Relaxed surfaces of Mn3B (Cmcm)

Miller indices refer to the conventional cell with roughly a = 3.0 Å, b = 8.3 Å, c = 6.9 Å. A slab's termination, or an adsorbate's site, needn't be the most stable one. Unless it was free, the lattice is the bulk crystal's, which may come from another functional.

A (010) slab (8 B and 24 Mn atoms), relaxed in r2SCAN:
32
Lattice="5.9969 0 0 0 6.9042 0 0 0 21.4491" pbc="T T F"
Mn 2.948 5.178 7.137
Mn 5.947 5.178 7.137
Mn 1.574 0.409 7.65
Mn 4.573 0.409 7.65
Mn 1.574 3.043 7.65
Mn 4.573 3.043 7.65
B 0.082 1.726 8.567
B 3.08 1.726 8.567
B 1.423 5.178 8.76
B 4.422 5.178 8.76
Mn 2.95 3.853 9.539
Mn 5.948 3.853 9.539
Mn 2.95 6.504 9.539
Mn 5.948 6.504 9.539
Mn 1.51 1.726 10.157
Mn 4.509 1.726 10.157
Mn 1.513 5.178 11.292
Mn 4.511 5.178 11.292
Mn 0.073 0.401 11.91
Mn 3.071 0.401 11.91
Mn 0.073 3.052 11.91
Mn 3.071 3.052 11.91
B 1.6 1.726 12.689
B 4.598 1.726 12.689
B 2.941 5.178 12.882
B 5.94 5.178 12.882
Mn 1.449 3.862 13.799
Mn 4.447 3.862 13.799
Mn 1.449 6.495 13.799
Mn 4.447 6.495 13.799
Mn 0.074 1.726 14.312
Mn 3.073 1.726 14.312

A (010) slab with C added as an adsorbate (16 B, 1 C and 48 Mn atoms), relaxed in r2SCAN with the first 32 atoms held:
65
Lattice="5.9969 6.9042 0 -5.9969 6.9042 0 0 0 21.4491" pbc="T T F"
Mn -3.048 5.178 5.887
Mn -0.05 5.178 5.887
Mn 2.948 5.178 5.887
Mn -0.05 12.082 5.887
Mn -1.424 3.043 6.4
Mn 1.574 3.043 6.4
Mn -4.423 7.314 6.4
Mn -1.424 7.314 6.4
Mn 1.574 7.314 6.4
Mn 4.573 7.314 6.4
Mn -1.424 9.947 6.4
Mn 1.574 9.947 6.4
B 0.082 1.726 7.317
B -2.917 8.63 7.317
B 0.082 8.63 7.317
B 3.08 8.63 7.317
B -1.575 5.178 7.51
B 1.423 5.178 7.51
B 4.422 5.178 7.51
B 1.423 12.082 7.51
Mn -3.047 3.853 8.289
Mn -0.049 3.853 8.289
Mn 2.95 3.853 8.289
Mn -3.047 6.504 8.289
Mn -0.049 6.504 8.289
Mn 2.95 6.504 8.289
Mn -0.049 10.757 8.289
Mn -0.049 13.408 8.289
Mn -1.488 1.726 8.907
Mn -4.487 8.63 8.907
Mn -1.488 8.63 8.907
Mn 1.51 8.63 8.907
Mn -1.442 5.178 9.983
Mn 1.485 12.082 9.996
Mn 1.504 5.178 10.054
Mn -1.471 12.082 10.057
Mn 0.069 0.402 10.666
Mn 0.055 3.057 10.688
Mn -2.926 7.302 10.664
Mn 0.055 7.299 10.688
Mn 3.065 7.308 10.665
Mn -2.932 9.952 10.665
Mn 0.069 9.954 10.666
Mn 3.071 9.959 10.664
B -4.403 8.618 11.445
B 1.594 8.643 11.445
B -1.402 1.73 11.459
B -3.074 5.178 11.481
B -1.402 8.627 11.459
B 2.944 5.178 11.641
B -0.027 12.082 11.635
B -0.095 5.178 11.653
Mn 4.456 6.49 12.55
Mn -1.541 10.771 12.55
Mn -1.595 3.862 12.597
Mn 1.443 3.867 12.56
Mn -4.502 6.483 12.588
Mn -1.595 6.495 12.597
Mn 1.443 6.489 12.56
Mn 1.495 10.778 12.588
Mn 0.084 1.71 13.069
C -2.991 5.178 13.086
Mn -2.928 8.649 13.062
Mn 0.084 8.646 13.069
Mn 3.069 8.612 13.062

A (010) slab with O added as an adsorbate (16 B, 48 Mn and 1 O atoms, net moment 0.3 μB), relaxed in r2SCAN with the first 32 atoms held:
65
Lattice="5.9969 6.9042 0 -5.9969 6.9042 0 0 0 21.4491" pbc="T T F"
Mn -3.048 5.178 5.887
Mn -0.05 5.178 5.887
Mn 2.948 5.178 5.887
Mn -0.05 12.082 5.887
Mn -1.424 3.043 6.4
Mn 1.574 3.043 6.4
Mn -4.423 7.314 6.4
Mn -1.424 7.314 6.4
Mn 1.574 7.314 6.4
Mn 4.573 7.314 6.4
Mn -1.424 9.947 6.4
Mn 1.574 9.947 6.4
B 0.082 1.726 7.317
B -2.917 8.63 7.317
B 0.082 8.63 7.317
B 3.08 8.63 7.317
B -1.575 5.178 7.51
B 1.423 5.178 7.51
B 4.422 5.178 7.51
B 1.423 12.082 7.51
Mn -3.047 3.853 8.289
Mn -0.049 3.853 8.289
Mn 2.95 3.853 8.289
Mn -3.047 6.504 8.289
Mn -0.049 6.504 8.289
Mn 2.95 6.504 8.289
Mn -0.049 10.757 8.289
Mn -0.049 13.408 8.289
Mn -1.488 1.726 8.907
Mn -4.487 8.63 8.907
Mn -1.488 8.63 8.907
Mn 1.51 8.63 8.907
Mn -4.486 5.184 10.035
Mn -1.488 5.172 10.044
Mn -1.485 12.074 10.048
Mn 1.505 5.176 10.067
Mn 0.06 0.408 10.657
Mn 0.056 3.04 10.667
Mn -2.915 7.31 10.654
Mn 0.058 7.288 10.656
Mn 3.083 7.299 10.658
Mn -2.92 9.958 10.664
Mn 0.063 9.959 10.655
Mn 3.089 9.955 10.662
B 1.594 8.632 11.275
B -4.394 8.628 11.427
B -1.412 1.726 11.527
B -1.385 8.634 11.463
B -3.057 5.177 11.63
B -0.053 12.096 11.626
B -0.066 5.163 11.652
B 2.943 5.177 11.651
Mn -4.54 6.504 12.538
Mn -1.56 6.484 12.527
Mn 1.453 6.469 12.544
Mn 4.47 6.488 12.536
Mn 1.441 10.788 12.518
Mn -1.569 3.838 12.57
Mn 1.449 3.847 12.554
Mn -1.529 10.761 12.552
Mn 0.12 8.609 13.048
Mn 0.103 1.719 13.068
Mn -2.921 8.624 13.053
Mn 2.998 8.574 13.063
O 1.538 7.731 13.966

A (010) slab (16 B and 48 Mn atoms), relaxed in r2SCAN with the first 32 atoms held:
64
Lattice="5.9969 6.9042 0 -5.9969 6.9042 0 0 0 21.4491" pbc="T T F"
Mn -3.048 5.178 5.887
Mn -0.05 5.178 5.887
Mn 2.948 5.178 5.887
Mn -0.05 12.082 5.887
Mn -1.424 3.043 6.4
Mn 1.574 3.043 6.4
Mn -4.423 7.314 6.4
Mn -1.424 7.314 6.4
Mn 1.574 7.314 6.4
Mn 4.573 7.314 6.4
Mn -1.424 9.947 6.4
Mn 1.574 9.947 6.4
B 0.082 1.726 7.317
B -2.917 8.63 7.317
B 0.082 8.63 7.317
B 3.08 8.63 7.317
B -1.575 5.178 7.51
B 1.423 5.178 7.51
B 4.422 5.178 7.51
B 1.423 12.082 7.51
Mn -3.047 3.853 8.289
Mn -0.049 3.853 8.289
Mn 2.95 3.853 8.289
Mn -3.047 6.504 8.289
Mn -0.049 6.504 8.289
Mn 2.95 6.504 8.289
Mn -0.049 10.757 8.289
Mn -0.049 13.408 8.289
Mn -1.488 1.726 8.907
Mn -4.487 8.63 8.907
Mn -1.488 8.63 8.907
Mn 1.51 8.63 8.907
Mn -4.48 5.178 10.042
Mn -1.481 5.178 10.043
Mn 1.517 5.178 10.043
Mn -1.481 12.081 10.043
Mn 0.079 0.4 10.661
Mn 0.078 3.052 10.66
Mn -2.919 7.304 10.66
Mn 0.08 7.303 10.66
Mn 3.077 7.304 10.66
Mn -2.919 9.957 10.66
Mn 0.08 9.956 10.66
Mn 3.077 9.956 10.66
B -1.393 1.725 11.437
B -4.391 8.63 11.439
B -1.392 8.63 11.438
B 1.606 8.629 11.443
B -3.053 5.178 11.633
B -0.056 5.177 11.635
B 2.944 5.177 11.634
B -0.054 12.081 11.633
Mn -4.544 6.493 12.55
Mn 4.452 6.493 12.55
Mn -1.548 3.861 12.551
Mn 1.452 3.861 12.55
Mn -1.546 6.493 12.551
Mn 1.453 6.493 12.553
Mn -1.545 10.766 12.55
Mn 1.452 10.765 12.551
Mn 0.082 1.725 13.06
Mn -2.916 8.629 13.059
Mn 0.083 8.629 13.064
Mn 3.079 8.626 13.059
